Relaxed structures from a DFT study of the Σ37 (743)[-111] symmetric tilt grain boundary in CsCl-type RuAl

They can include metastable forms and reference structures, such as a clean host or a free molecule. Learned potentials proposed many of the starting structures, and made any amorphous part.

One form of the boundary (70 Al and 70 Ru atoms), relaxed in r2SCAN:
140
Lattice="5.1668 0 0 1.7223 14.8154 0 0 0 24.6571" pbc="T T T"
Al 2.64 4.228 0.548
Ru 5.21 4.222 0.547
Al 2.582 0.009 0.719
Ru 5.166 0.008 0.719
Ru 1.676 10.608 0.889
Al 4.246 10.602 0.889
Ru 1.772 6.415 1.551
Al 4.381 6.378 1.587
Ru 1.743 2.225 1.875
Al 4.34 2.225 1.882
Ru 3.435 12.81 1.998
Al 6.017 12.826 1.997
Ru 3.372 8.567 2.304
Al 5.942 8.604 2.291
Al 0.9 4.413 3.001
Ru 3.48 4.406 2.987
Al 0.866 0.213 3.125
Ru 3.453 0.215 3.134
Al 2.54 10.794 3.256
Ru 5.141 10.806 3.271
Al 2.651 6.526 4.077
Ru 5.225 6.593 4.117
Al 2.635 2.401 4.318
Ru 5.219 2.385 4.381
Ru 1.772 13.011 4.433
Al 4.35 13.033 4.379
Al 4.182 8.824 4.592
Ru 1.634 8.799 4.677
Al 4.334 4.563 5.439
Al 4.323 0.333 5.518
Ru 1.781 4.551 5.542
Ru 1.76 0.36 5.622
Ru 3.474 11.02 5.631
Al 6.035 11.021 5.571
Al 0.773 2.512 6.883
Ru 3.368 2.466 6.885
Al 0.894 6.538 6.903
Ru 3.466 6.643 6.901
Ru 5.177 8.917 6.871
Al 2.626 9.011 6.878
Al 2.484 13.122 6.883
Ru 5.085 13.075 6.883
Ru 1.762 0.355 8.145
Ru 3.477 11.012 8.131
Al 4.324 0.325 8.249
Ru 1.785 4.538 8.234
Al 6.037 11.007 8.191
Al 4.339 4.554 8.335
Ru 1.641 8.781 9.079
Al 4.191 8.806 9.161
Ru 1.774 12.998 9.331
Ru 5.223 2.372 9.389
Al 4.352 13.022 9.387
Al 2.64 2.389 9.453
Al 2.655 6.515 9.694
Ru 5.229 6.578 9.661
Al 2.541 10.777 10.505
Ru 5.143 10.791 10.491
Al 0.869 0.198 10.641
Ru 3.455 0.201 10.633
Al 0.904 4.398 10.769
Ru 3.483 4.392 10.783
Ru 3.379 8.554 11.457
Al 5.949 8.59 11.47
Ru 3.437 12.794 11.767
Al 6.018 12.81 11.768
Ru 1.746 2.21 11.893
Al 4.342 2.209 11.885
Ru 1.777 6.402 12.216
Al 4.386 6.366 12.179
Ru 1.679 10.593 12.876
Al 4.249 10.587 12.876
Ru 1.723 14.807 13.047
Al 4.307 14.807 13.048
Al 2.643 4.213 13.218
Ru 5.213 4.207 13.218
Al 2.508 8.438 13.916
Ru 5.117 8.401 13.88
Al 2.549 12.59 14.211
Ru 5.146 12.59 14.204
Al 0.872 1.989 14.326
Ru 3.454 2.005 14.326
Al 0.947 6.211 14.62
Ru 3.517 6.248 14.633
Ru 3.409 10.409 15.315
Al 5.989 10.403 15.33
Ru 3.436 14.6 15.462
Al 6.023 14.602 15.454
Ru 1.748 4.009 15.599
Al 4.349 4.022 15.584
Ru 1.664 8.222 16.446
Al 4.238 8.289 16.405
Al 4.254 12.414 16.647
Al 2.539 1.782 16.707
Ru 1.67 12.431 16.709
Ru 5.117 1.805 16.762
Al 2.707 5.992 16.92
Ru 5.255 6.017 17.006
Al 2.555 10.252 17.767
Al 2.566 14.482 17.847
Al 0.854 3.794 17.899
Ru 5.108 10.264 17.871
Ru 3.415 3.795 17.959
Ru 5.129 14.456 17.951
Ru 1.804 1.74 19.211
Al 4.405 1.694 19.211
Al 4.263 5.804 19.206
Ru 1.712 5.899 19.199
Ru 3.423 8.172 19.229
Al 5.995 8.278 19.232
Ru 3.521 12.35 19.214
Al 6.116 12.304 19.212
Al 0.852 3.808 20.52
Ru 3.412 3.803 20.46
Ru 5.127 14.461 20.474
Ru 5.104 10.277 20.562
Al 2.565 14.49 20.577
Al 2.55 10.262 20.663
Ru 5.248 6.035 21.408
Al 2.699 6.009 21.489
Al 2.537 1.794 21.715
Ru 5.115 1.818 21.659
Ru 1.667 12.443 21.717
Al 4.249 12.427 21.782
Ru 1.66 8.238 21.99
Al 4.234 8.301 22.022
Ru 1.746 4.025 22.819
Al 4.348 4.038 22.834
Ru 3.434 14.615 22.962
Al 6.02 14.618 22.97
Ru 3.406 10.423 23.112
Al 5.985 10.417 23.098
Al 0.941 6.225 23.798
Ru 3.51 6.261 23.785
Al 0.871 2.006 24.096
Ru 3.452 2.022 24.096
Al 2.547 12.606 24.214
Ru 5.143 12.606 24.221
Al 2.503 8.45 24.508
Ru 5.112 8.413 24.545

One form of the boundary (70 Al and 70 Ru atoms), relaxed in r2SCAN:
140
Lattice="5.1668 0 0 1.7223 14.8154 0 0 0 24.6568" pbc="T T T"
Al 1.801 6.37 0.135
Ru 4.359 6.407 0.099
Al 1.758 2.215 0.43
Ru 4.328 2.215 0.422
Al 3.435 12.816 0.546
Ru 6.02 12.799 0.547
Al 3.363 8.595 0.843
Ru 5.96 8.559 0.856
Ru 0.898 4.397 1.532
Al 3.486 4.403 1.547
Ru 0.871 0.206 1.681
Al 3.451 0.203 1.673
Ru 2.559 10.796 1.822
Al 5.125 10.783 1.807
Al 5.237 6.519 2.622
Ru 2.644 6.583 2.658
Ru 2.638 2.377 2.927
Al 5.222 2.393 2.863
Al 1.768 13.026 2.927
Ru 4.357 13.002 2.983
Al 1.604 8.812 3.149
Ru 4.222 8.787 3.231
Al 1.753 4.557 3.982
Al 1.74 0.328 4.066
Ru 4.366 4.543 4.084
Al 3.453 11.012 4.122
Ru 4.345 0.356 4.169
Ru 6.059 11.015 4.182
Ru 0.784 2.465 5.431
Al 3.356 2.512 5.431
Al 3.476 6.537 5.425
Ru 0.881 6.643 5.427
Ru 2.593 8.916 5.435
Al 5.209 9.011 5.433
Ru 2.502 13.075 5.431
Al 5.067 13.121 5.431
Ru 4.344 0.358 6.692
Al 3.452 11.016 6.742
Ru 6.058 11.017 6.682
Al 1.74 0.33 6.796
Ru 4.365 4.546 6.775
Al 1.752 4.559 6.878
Ru 4.22 8.792 7.634
Al 1.601 8.817 7.717
Ru 2.636 2.38 7.935
Al 1.767 13.029 7.935
Ru 4.356 13.006 7.88
Al 5.22 2.397 7.998
Al 5.236 6.522 8.239
Ru 2.643 6.588 8.201
Ru 2.558 10.8 9.042
Al 5.124 10.788 9.057
Ru 0.87 0.21 9.181
Al 3.45 0.208 9.189
Ru 0.897 4.401 9.329
Al 3.485 4.408 9.314
Al 3.361 8.599 10.021
Ru 5.958 8.562 10.008
Al 3.434 12.82 10.316
Ru 6.019 12.804 10.316
Al 1.757 2.22 10.432
Ru 4.327 2.22 10.44
Al 1.799 6.373 10.727
Ru 4.357 6.41 10.763
Al 1.664 10.597 11.425
Ru 4.26 10.603 11.425
Ru 2.583 0.002 11.595
Al 5.166 0.002 11.595
Ru 2.628 4.217 11.766
Al 5.224 4.223 11.766
Ru 2.53 8.409 12.427
Al 5.088 8.446 12.464
Ru 2.561 12.6 12.751
Al 5.131 12.6 12.758
Ru 0.869 2.016 12.875
Al 3.454 2 12.875
Al 3.526 6.22 13.171
Ru 0.929 6.257 13.184
Al 3.403 10.412 13.875
Ru 5.991 10.418 13.861
Al 3.438 14.612 14.001
Ru 6.018 14.61 14.01
Al 1.764 4.032 14.135
Ru 4.33 4.019 14.15
Ru 4.245 8.232 14.987
Al 1.652 8.297 14.951
Al 1.667 12.422 15.191
Ru 2.532 1.813 15.311
Al 5.121 1.79 15.256
Ru 4.251 12.439 15.255
Al 5.285 6.003 15.477
Ru 2.667 6.028 15.56
Al 5.136 10.259 16.311
Ru 2.523 10.273 16.413
Al 5.149 14.488 16.394
Ru 0.83 3.8 16.51
Al 3.436 3.803 16.45
Ru 2.544 14.459 16.498
Al 1.822 1.694 17.76
Ru 4.387 1.74 17.76
Al 1.68 5.804 17.761
Ru 4.296 5.899 17.763
Ru 6.008 8.172 17.756
Al 3.413 8.278 17.754
Al 3.533 12.304 17.76
Ru 6.105 12.35 17.759
Ru 0.831 3.798 19.01
Ru 2.545 14.458 19.021
Al 3.437 3.8 19.07
Ru 2.524 10.269 19.104
Al 5.149 14.485 19.125
Al 5.137 10.256 19.207
Ru 2.669 6.023 19.962
Al 5.288 5.998 20.046
Ru 2.533 1.81 20.208
Al 5.122 1.786 20.264
Al 1.669 12.419 20.326
Ru 4.253 12.435 20.263
Ru 4.246 8.228 20.529
Al 1.653 8.293 20.567
Al 1.765 4.028 21.385
Ru 4.331 4.015 21.37
Al 3.439 14.608 21.517
Ru 6.019 14.605 21.509
Al 3.404 10.408 21.643
Ru 5.992 10.414 21.657
Al 3.528 6.216 22.35
Ru 0.931 6.253 22.337
Ru 0.87 2.011 22.644
Al 3.455 1.995 22.645
Ru 2.562 12.596 22.768
Al 5.132 12.596 22.761
Ru 2.532 8.405 23.092
Al 5.09 8.442 23.055
Ru 2.629 4.212 23.753
Al 5.225 4.218 23.753
Al 1.723 14.813 23.924
Ru 4.306 14.813 23.924
Al 1.665 10.593 24.095
Ru 4.261 10.599 24.095

One form of the boundary (68 Al and 68 Ru atoms), relaxed in r2SCAN:
136
Lattice="5.1668 0 0 1.7223 14.8154 0 0 0 24.0552" pbc="T T T"
Al 1.7 8.531 0.04
Ru 4.271 8.535 0.023
Ru 4.313 4.441 0.445
Al 1.743 4.439 0.459
Al 1.703 0.197 0.639
Ru 4.287 0.181 0.637
Al 3.317 10.713 0.882
Ru 5.906 10.706 0.897
Ru 0.84 6.595 1.507
Al 3.415 6.586 1.51
Al 3.442 2.431 1.738
Ru 0.856 2.428 1.752
Ru 2.538 12.958 1.881
Al 5.106 12.966 1.859
Al 5.179 8.707 2.57
Ru 2.609 8.75 2.639
Al 5.179 4.629 2.936
Ru 2.636 0.39 3.036
Al 5.212 0.401 2.993
Ru 2.603 4.598 2.979
Al 1.534 10.959 3.152
Ru 4.149 10.981 3.268
Al 1.686 6.76 4.013
Al 1.724 2.524 4.12
Ru 4.329 2.541 4.217
Ru 4.307 6.803 4.187
Al 3.438 13.233 4.154
Ru 6.038 13.167 4.213
Ru 2.655 11.053 5.364
Al 5.272 11.107 5.437
Ru 0.808 0.411 5.478
Al 3.384 0.455 5.47
Ru 0.793 4.634 5.514
Al 3.364 4.684 5.471
Ru 6.118 8.764 5.663
Al 3.531 8.711 5.847
Ru 4.415 2.499 6.734
Ru 6.13 13.092 6.698
Al 1.82 2.456 6.835
Al 3.531 13.069 6.752
Ru 4.414 6.614 6.914
Al 1.793 6.659 7.034
Ru 4.281 10.794 7.617
Al 1.679 10.792 7.692
Al 0.109 0.296 7.95
Ru 2.692 0.262 7.886
Ru 2.704 4.484 8.016
Al 5.295 4.492 8.108
Ru 2.659 8.598 8.433
Al 5.239 8.575 8.427
Ru 2.606 12.812 9.027
Al 5.172 12.796 9.039
Ru 0.943 2.29 9.199
Al 3.531 2.291 9.201
Ru 0.922 6.467 9.531
Al 3.501 6.458 9.52
Al 3.419 10.575 10.037
Ru 6.012 10.565 10.019
Al 1.776 0.04 10.287
Ru 4.355 0.024 10.284
Al 1.84 4.304 10.501
Ru 4.401 4.302 10.532
Al 1.772 8.413 10.989
Ru 4.352 8.411 10.984
Al 1.724 12.585 11.391
Ru 4.314 12.594 11.385
Ru 2.656 2.073 11.565
Al 5.243 2.07 11.565
Ru 2.618 6.28 12.05
Al 5.189 6.284 12.067
Ru 2.576 10.374 12.473
Al 5.146 10.376 12.486
Ru 2.602 14.635 12.665
Al 5.186 14.618 12.666
Ru 0.983 4.109 12.924
Al 3.572 4.103 12.91
Al 3.474 8.229 13.538
Ru 6.049 8.221 13.535
Al 3.447 12.384 13.765
Ru 6.033 12.388 13.78
Al 1.783 1.85 13.887
Ru 4.351 1.857 13.909
Al 1.71 6.109 14.598
Ru 4.28 6.065 14.667
Al 1.71 10.186 14.964
Ru 4.286 10.218 15.007
Al 1.677 14.415 15.02
Ru 4.253 14.426 15.064
Al 5.355 3.857 15.18
Ru 2.74 3.834 15.296
Al 5.203 8.055 16.041
Al 5.165 12.291 16.148
Ru 0.851 1.648 16.24
Al 3.451 1.583 16.181
Ru 2.582 8.013 16.214
Ru 2.56 12.275 16.244
Ru 4.234 3.763 17.392
Al 1.617 3.708 17.465
Al 3.525 10.131 17.499
Ru 6.096 10.181 17.541
Al 3.505 14.36 17.498
Ru 6.081 14.404 17.506
Ru 0.771 6.051 17.691
Al 3.358 6.105 17.874
Ru 0.759 1.724 18.725
Al 3.358 1.746 18.779
Ru 2.474 12.317 18.762
Ru 2.475 8.201 18.941
Al 5.069 12.36 18.862
Al 5.096 8.157 19.061
Ru 2.608 4.021 19.644
Al 5.21 4.024 19.719
Ru 4.197 14.553 19.914
Ru 4.185 10.331 20.044
Al 6.78 14.519 19.977
Al 1.594 10.323 20.135
Al 1.65 6.241 20.455
Ru 4.23 6.217 20.461
Al 1.717 2.02 21.067
Ru 4.283 2.003 21.054
Al 3.358 12.525 21.228
Ru 5.946 12.525 21.226
Al 3.388 8.358 21.547
Ru 5.967 8.348 21.558
Ru 0.877 4.251 22.047
Al 3.471 4.24 22.065
Ru 2.534 14.792 22.311
Al 5.113 14.775 22.314
Al 5.05 10.512 22.528
Ru 2.488 10.513 22.56
Ru 2.537 6.404 23.012
Al 5.117 6.403 23.016
Ru 2.576 2.221 23.413
Al 5.165 2.23 23.418
Al 1.646 12.746 23.593
Ru 4.233 12.742 23.593

One form of the boundary (66 Al and 66 Ru atoms), relaxed in r2SCAN:
132
Lattice="5.1668 0 0 1.7223 14.8154 0 0 0 23.3805" pbc="T T T"
Al 3.415 8.655 0.239
Ru 6.005 8.66 0.235
Ru 0.834 4.535 0.419
Al 3.41 4.532 0.39
Ru 0.841 0.265 0.626
Al 3.414 0.28 0.608
Al 5.187 10.789 1.331
Ru 2.613 10.829 1.398
Al 5.17 6.706 1.632
Al 5.221 2.525 1.711
Ru 2.597 6.676 1.683
Ru 2.645 2.515 1.755
Al 1.564 13.059 1.899
Ru 4.177 13.093 2.014
Al 1.683 8.83 2.738
Al 1.712 4.628 2.829
Al 1.73 0.545 2.879
Ru 4.328 0.474 2.935
Ru 4.325 4.649 2.942
Ru 4.306 8.868 2.912
Ru 2.695 13.17 4.084
Ru 0.814 2.533 4.202
Al 3.388 2.581 4.193
Ru 5.938 6.721 4.247
Al 3.334 6.762 4.205
Al 5.321 13.221 4.158
Ru 6.106 10.858 4.364
Al 3.516 10.788 4.538
Ru 4.451 0.403 5.411
Al 1.862 0.39 5.451
Ru 4.38 4.61 5.485
Al 1.773 4.564 5.6
Ru 4.409 8.685 5.63
Al 1.785 8.728 5.756
Ru 4.295 12.899 6.302
Al 1.7 12.878 6.373
Ru 2.708 2.404 6.611
Al 5.291 2.439 6.68
Ru 2.678 6.559 6.791
Al 5.258 6.566 6.89
Ru 2.663 10.671 7.117
Al 5.246 10.652 7.112
Ru 0.914 0.123 7.695
Al 3.488 0.123 7.711
Ru 0.915 4.408 8.02
Al 3.488 4.401 8.038
Al 3.486 8.511 8.252
Ru 6.076 8.52 8.255
Al 3.444 12.674 8.678
Ru 6.027 12.674 8.662
Al 1.813 2.199 8.994
Ru 4.388 2.182 9.015
Al 1.777 6.37 9.367
Ru 4.355 6.368 9.385
Al 1.786 10.48 9.638
Ru 4.358 10.476 9.627
Al 1.765 14.741 10.008
Ru 4.347 14.749 10.009
Ru 2.604 4.207 10.496
Al 5.168 4.205 10.507
Ru 2.597 8.303 10.789
Al 5.175 8.307 10.799
Ru 2.583 12.497 11.042
Al 5.164 12.476 11.049
Ru 0.967 2.004 11.362
Al 3.549 2.009 11.351
Ru 0.884 6.155 11.925
Al 3.474 6.16 11.929
Al 3.479 10.283 12.08
Ru 6.055 10.281 12.11
Al 3.475 14.535 12.298
Ru 6.048 14.551 12.316
Al 1.702 4.027 13.021
Ru 4.276 3.986 13.088
Al 1.719 8.11 13.323
Ru 4.292 8.14 13.373
Al 1.668 12.291 13.402
Ru 4.244 12.3 13.445
Al 5.325 1.756 13.589
Ru 2.712 1.723 13.705
Al 5.206 5.985 14.429
Al 5.177 10.187 14.519
Ru 2.583 5.948 14.602
Ru 2.564 10.167 14.632
Ru 2.561 14.342 14.625
Al 5.159 14.27 14.569
Al 1.568 1.594 15.848
Ru 4.194 1.645 15.774
Ru 0.951 8.094 15.937
Al 3.555 8.053 15.895
Al 3.501 12.234 15.883
Ru 6.075 12.283 15.893
Ru 0.783 3.957 16.054
Al 3.373 4.027 16.228
Ru 2.438 14.413 17.101
Al 5.027 14.425 17.141
Ru 2.509 10.206 17.175
Ru 2.48 6.131 17.321
Al 5.116 10.252 17.29
Al 5.104 6.088 17.446
Ru 2.594 1.917 17.992
Al 5.189 1.937 18.064
Ru 4.181 12.412 18.301
Al 1.598 12.377 18.37
Ru 4.211 8.256 18.481
Al 1.631 8.249 18.58
Ru 4.226 4.145 18.807
Al 1.643 4.163 18.802
Al 3.401 14.693 19.401
Ru 5.975 14.692 19.385
Al 3.401 10.414 19.728
Ru 5.974 10.407 19.71
Ru 0.813 6.295 19.945
Al 3.403 6.305 19.942
Ru 0.862 2.142 20.352
Al 3.445 2.142 20.369
Ru 2.501 12.634 20.705
Al 5.076 12.616 20.684
Ru 2.534 8.447 21.075
Al 5.112 8.445 21.057
Ru 2.532 4.339 21.317
Al 5.103 4.335 21.328
Ru 2.542 0.066 21.699
Al 5.124 0.075 21.698
Al 1.721 10.61 22.197
Ru 4.285 10.609 22.186
Al 1.714 6.509 22.489
Ru 4.292 6.513 22.479
Al 1.725 2.339 22.739
Ru 4.306 2.319 22.732
Al 3.34 12.807 23.042
Ru 5.922 12.812 23.053

The cleaved cell (70 Al and 70 Ru atoms, net moment 7.3 μB), relaxed in r2SCAN:
140
Lattice="5.1668 0 0 1.7223 14.8154 0 0 0 37.6568" pbc="T T F"
Al 5.007 9.104 6.532
Ru 2.453 9.022 6.563
Al 4.98 13.225 6.857
Ru 2.421 13.269 6.909
Ru 0.926 6.955 7.449
Al 3.525 6.874 7.503
Ru 6.069 11.085 7.717
Al 3.458 11.054 7.851
Ru 4.315 0.383 8.114
Al 1.744 0.43 8.175
Al 1.727 4.718 8.435
Ru 4.309 4.678 8.432
Al 1.684 8.898 8.942
Ru 4.275 8.886 8.903
Ru 4.255 13.043 9.23
Ru 2.668 2.476 9.34
Al 1.663 13.037 9.281
Al 5.232 2.449 9.417
Ru 2.58 6.69 9.87
Al 5.17 6.677 9.85
Al 5.164 10.872 10.229
Ru 2.575 10.871 10.275
Al 3.42 0.244 10.537
Ru 0.834 0.253 10.541
Ru 0.861 4.467 10.82
Al 3.45 4.482 10.83
Al 3.399 8.674 11.319
Ru 5.988 8.678 11.312
Al 3.394 12.871 11.652
Ru 5.978 12.854 11.652
Al 1.727 2.266 11.834
Ru 4.297 2.259 11.847
Al 1.727 6.48 12.252
Ru 4.306 6.487 12.266
Al 1.682 10.667 12.708
Ru 4.269 10.672 12.69
Ru 2.558 0.054 12.952
Al 5.146 0.052 12.961
Ru 2.592 4.272 13.22
Al 5.186 4.273 13.219
Ru 2.54 8.488 13.764
Al 5.108 8.503 13.767
Al 5.099 12.646 14.1
Ru 2.532 12.654 14.087
Al 3.424 2.047 14.281
Ru 0.838 2.062 14.275
Al 3.467 6.299 14.65
Ru 0.878 6.316 14.655
Al 3.402 10.479 15.175
Ru 5.985 10.475 15.17
Ru 5.992 14.639 15.377
Al 3.415 14.653 15.371
Al 1.743 4.086 15.579
Ru 4.308 4.074 15.591
Al 1.652 8.338 16.271
Ru 4.245 8.312 16.269
Al 1.64 12.452 16.53
Al 5.097 1.806 16.647
Ru 4.227 12.463 16.611
Ru 2.511 1.836 16.714
Ru 2.616 6.106 17.032
Al 5.215 6.097 16.965
Al 5.111 10.281 17.636
Ru 2.494 10.309 17.744
Al 5.125 14.484 17.769
Ru 0.789 3.811 17.928
Al 3.389 3.838 17.871
Ru 2.523 14.441 17.879
Al 3.39 8.217 18.861
Ru 5.972 8.154 18.988
Al 1.809 1.655 19.145
Ru 4.377 1.697 19.142
Al 3.54 12.264 19.146
Ru 6.109 12.312 19.119
Al 1.624 5.797 19.205
Ru 4.243 5.854 19.273
Ru 0.852 3.742 20.418
Ru 2.572 10.151 20.44
Ru 2.568 14.394 20.404
Al 3.452 3.688 20.476
Al 5.173 14.41 20.504
Al 5.189 10.181 20.588
Ru 2.728 5.931 21.374
Al 5.346 5.938 21.483
Ru 2.538 1.715 21.592
Al 5.126 1.704 21.636
Ru 4.288 12.346 21.644
Al 1.711 12.322 21.702
Ru 4.274 8.161 21.939
Al 1.694 8.217 22.011
Al 1.781 3.944 22.778
Ru 4.345 3.943 22.76
Al 3.464 14.502 22.917
Ru 6.044 14.51 22.893
Al 3.441 10.341 23.054
Ru 6.022 10.34 23.071
Ru 0.968 6.192 23.736
Al 3.56 6.179 23.751
Ru 0.87 1.919 24.001
Al 3.451 1.894 23.999
Ru 2.581 12.506 24.199
Al 5.157 12.514 24.174
Ru 2.588 8.367 24.546
Al 5.155 8.382 24.514
Ru 2.651 4.149 25.113
Al 5.246 4.152 25.109
Al 1.762 14.714 25.317
Ru 4.341 14.705 25.336
Ru 4.299 10.54 25.546
Al 1.71 10.53 25.561
Ru 4.401 6.371 26.122
Al 1.838 6.355 26.153
Al 1.753 2.113 26.388
Ru 4.331 2.107 26.392
Al 3.48 12.723 26.68
Ru 6.063 12.727 26.657
Ru 6.05 8.536 26.999
Al 3.459 8.572 26.996
Ru 0.932 4.342 27.489
Al 3.526 4.333 27.492
Ru 0.921 0.099 27.745
Al 3.5 0.092 27.76
Al 5.151 10.724 27.912
Ru 2.571 10.756 28.002
Al 5.314 6.548 28.564
Ru 2.759 6.574 28.608
Al 5.19 2.291 28.728
Ru 2.606 2.297 28.771
Al 1.815 12.962 29.096
Ru 4.428 12.868 29.206
Al 1.767 8.757 29.379
Ru 4.348 8.819 29.437
Al 1.843 4.526 29.838
Ru 4.407 4.459 29.905
Al 1.813 0.256 30.125
Ru 4.382 0.339 30.19
Ru 5.858 10.914 30.318
Al 3.249 10.926 30.394
Ru 0.803 2.472 31.075
Al 3.373 2.475 31.125

The cleaved cell (70 Al and 70 Ru atoms, net moment 1.1 μB), relaxed in r2SCAN:
140
Lattice="5.1668 0 0 1.7223 14.8154 0 0 0 37.6568" pbc="T T F"
Al 3.89 11.143 6.482
Ru 6.425 11.134 6.595
Ru 2.562 9.092 7.54
Al 5.126 8.946 7.576
Ru 2.534 12.972 7.859
Al 5.109 13.154 7.889
Al 3.309 2.495 8.204
Ru 0.745 2.506 8.308
Ru 0.94 6.815 8.513
Al 3.527 6.803 8.543
Ru 6.049 10.941 8.982
Ru 4.444 0.341 9.079
Al 3.444 10.919 9.104
Al 1.825 0.246 9.204
Ru 4.463 4.506 9.366
Al 1.869 4.604 9.488
Al 1.772 8.742 9.996
Ru 4.366 8.775 9.998
Al 1.757 12.944 10.336
Ru 4.358 12.915 10.306
Ru 2.557 2.324 10.554
Al 5.139 2.299 10.653
Al 5.234 6.544 10.901
Ru 2.653 6.56 10.925
Ru 2.559 10.736 11.426
Al 5.141 10.734 11.462
Ru 0.899 0.106 11.64
Al 3.49 0.128 11.586
Ru 0.924 4.338 11.893
Al 3.527 4.344 11.854
Ru 6.041 8.542 12.423
Al 3.451 8.553 12.423
Al 3.442 12.729 12.761
Ru 6.03 12.741 12.757
Al 1.733 2.115 12.986
Ru 4.304 2.121 12.987
Al 1.798 6.356 13.307
Ru 4.373 6.357 13.318
Al 1.688 10.54 13.866
Ru 4.281 10.537 13.868
Al 1.749 14.725 14.072
Ru 4.328 14.722 14.054
Ru 2.638 4.148 14.273
Al 5.236 4.147 14.281
Ru 2.578 8.371 14.895
Al 5.142 8.385 14.906
Ru 2.573 12.514 15.227
Al 5.146 12.519 15.232
Ru 0.864 1.924 15.387
Al 3.444 1.901 15.391
Ru 0.955 6.198 15.691
Al 3.545 6.171 15.676
Ru 6.011 10.347 16.346
Al 3.429 10.347 16.37
Al 3.461 14.521 16.477
Ru 6.039 14.516 16.501
Al 1.777 3.945 16.62
Ru 4.343 3.941 16.636
Al 1.678 8.232 17.432
Ru 4.265 8.167 17.489
Al 1.693 12.332 17.711
Ru 2.534 1.723 17.806
Al 5.122 1.709 17.76
Ru 4.272 12.362 17.762
Al 5.319 5.936 17.935
Ru 2.701 5.937 18.036
Al 5.157 10.196 18.828
Al 3.445 3.702 18.92
Al 5.171 14.42 18.893
Ru 0.841 3.745 18.985
Ru 2.54 10.172 18.974
Ru 2.562 14.397 18.995
Ru 4.244 5.86 20.145
Al 1.799 1.658 20.249
Al 1.622 5.796 20.206
Ru 4.368 1.701 20.256
Al 3.532 12.267 20.261
Ru 6.101 12.319 20.293
Ru 5.978 8.158 20.395
Al 3.393 8.232 20.503
Ru 0.775 3.813 21.475
Al 3.372 3.835 21.522
Ru 2.51 14.438 21.518
Al 5.109 14.481 21.628
Ru 2.507 10.307 21.675
Al 5.125 10.279 21.78
Ru 2.615 6.11 22.377
Al 5.22 6.108 22.45
Ru 2.496 1.836 22.68
Al 5.082 1.802 22.745
Ru 4.218 12.456 22.799
Al 1.634 12.448 22.889
Al 1.637 8.342 23.14
Ru 4.225 8.319 23.141
Al 1.728 4.097 23.821
Ru 4.29 4.082 23.797
Al 3.395 14.637 24.021
Ru 5.974 14.637 24.015
Al 3.393 10.481 24.252
Ru 5.973 10.476 24.26
Ru 0.866 6.326 24.767
Al 3.457 6.312 24.762
Ru 0.826 2.06 25.106
Al 3.408 2.051 25.098
Ru 2.528 12.643 25.345
Al 5.101 12.646 25.317
Ru 2.517 8.494 25.65
Al 5.093 8.507 25.653
Ru 2.589 4.283 26.173
Al 5.18 4.281 26.154
Ru 2.556 0.041 26.425
Al 5.146 0.044 26.419
Ru 4.283 10.681 26.731
Al 1.703 10.667 26.761
Ru 4.308 6.488 27.146
Al 1.736 6.498 27.202
Al 1.733 2.259 27.537
Ru 4.305 2.257 27.507
Al 3.422 12.858 27.788
Ru 6.013 12.862 27.774
Al 3.357 8.669 28.027
Ru 5.949 8.687 28.123
Ru 0.864 4.467 28.534
Al 3.441 4.477 28.539
Ru 0.832 0.25 28.824
Al 3.409 0.249 28.793
Al 5.219 10.919 29.16
Ru 2.658 10.832 29.282
Al 5.216 6.652 29.558
Ru 2.647 6.724 29.667
Al 5.223 2.46 29.911
Ru 2.649 2.455 30.018
Al 1.756 13.035 30.157
Ru 4.324 13.108 30.219
Ru 4.124 8.89 30.405
Al 1.506 8.873 30.496
Al 1.654 4.671 30.87
Ru 4.248 4.651 30.885
Al 1.608 0.439 31.175
Ru 4.212 0.389 31.151
